Relaxed point defects in AcB6 (Pm-3m)

Each is one defect in a periodic cell, named by the atoms that it adds and removes. Nearby atoms may have rearranged, and its site needn't be the most stable one. Unless it was free, the lattice is the bulk crystal's, which may come from another functional.

One interstitial H atom (Ac8B48H), relaxed in PBEsol with the lattice free:
57
Lattice="-8.3741 0 0 0 0 8.3631 8.3741 8.3741 8.3631" pbc="T T T"
H -4.201 0.001 2.085
B -6.316 0.845 2.085
B -2.085 0.845 2.085
B -2.114 2.088 3.334
B 2.087 2.088 3.334
Ac -4.201 0.001 4.205
Ac -0.014 0.001 4.171
B -2.102 2.099 5.015
B 2.075 2.099 5.015
B -6.3 0.843 6.267
B -2.101 0.843 6.267
B -5.043 2.1 6.267
B -3.358 2.1 6.267
B -0.853 2.095 6.267
B 0.826 2.095 6.267
B -2.106 3.348 6.267
B 2.079 3.348 6.267
B -2.106 5.028 6.267
B 2.079 5.028 6.267
B -2.102 2.099 7.518
B 2.075 2.099 7.518
B 2.075 6.277 7.518
B 6.272 6.277 7.518
Ac -4.201 0.001 8.329
Ac -0.014 0.001 8.362
Ac -0.014 4.188 8.354
Ac 4.173 4.188 8.362
B -2.114 2.088 9.199
B 2.087 2.088 9.199
B 2.087 6.288 9.199
B 6.26 6.288 9.199
B -5.044 2.117 10.448
B -3.357 2.117 10.448
B -0.853 2.104 10.448
B 0.825 2.104 10.448
B -2.098 3.349 10.448
B 2.071 3.349 10.448
B -2.098 5.027 10.448
B 2.071 5.027 10.448
B -0.853 6.273 10.448
B 0.825 6.273 10.448
B 3.33 6.259 10.448
B 5.017 6.259 10.448
B 2.058 7.531 10.448
B 6.289 7.531 10.448
B 2.087 6.288 11.697
B 6.26 6.288 11.697
Ac -0.014 4.188 12.542
Ac 4.173 4.188 12.534
B 2.075 6.277 13.378
B 6.272 6.277 13.378
B -0.853 6.281 14.63
B 0.826 6.281 14.63
B 3.331 6.276 14.63
B 5.016 6.276 14.63
B 2.074 7.533 14.63
B 6.273 7.533 14.63
